Relaxed point defects in ZrTa6B14 (P6/m)

Each is one defect in a periodic cell, named by the atoms that it adds and removes. Nearby atoms may have rearranged, and its site needn't be the most stable one. Unless it was free, the lattice is the bulk crystal's, which may come from another functional.

One interstitial H atom (B28HTa12Zr2), relaxed in r2SCAN with the lattice free:
43
Lattice="-0.0008 0.0006 -6.6993 -8.2164 -0.0017 -0.0009 -4.1067 7.1158 -0.0011" pbc="T T T"
Ta -3.536 3.996 -6.687
Ta -9.319 6.104 -6.681
H -11.11 5.713 -6.402
B -6.427 0.372 -5.015
B -4.685 0.686 -5.033
B -1.189 1.374 -5.033
B -7.624 1.725 -5.034
B -4.109 2.361 -5.031
B -2.342 2.695 -5.034
B -7.042 3.385 -5.038
B -5.293 3.713 -5.035
B -9.951 4.374 -5.008
B -8.197 4.732 -5.034
B -4.734 5.396 -5.016
B -11.139 5.74 -4.985
B -7.619 6.437 -5.033
B -5.895 6.774 -5.035
Zr -0.004 0.004 -3.367
Ta -3.521 4.038 -3.402
Ta -9.362 6.092 -3.407
Ta -2.954 1.022 -3.345
Ta -5.854 2.045 -3.34
Ta -8.804 3.067 -3.341
Ta -6.471 5.066 -3.343
B -11.132 5.736 -1.756
B -6.432 0.327 -1.692
B -4.697 0.67 -1.695
B -1.187 1.377 -1.69
B -7.617 1.709 -1.69
B -4.105 2.375 -1.693
B -2.351 2.721 -1.696
B -7.041 3.39 -1.69
B -5.273 3.727 -1.693
B -9.984 4.417 -1.691
B -8.224 4.748 -1.694
B -4.69 5.395 -1.692
B -7.636 6.433 -1.693
B -5.888 6.768 -1.695
Zr -0.019 0.022 -0.015
Ta -2.954 1.017 -0.035
Ta -5.852 2.042 -0.038
Ta -8.809 3.076 -0.037
Ta -6.464 5.062 -0.035
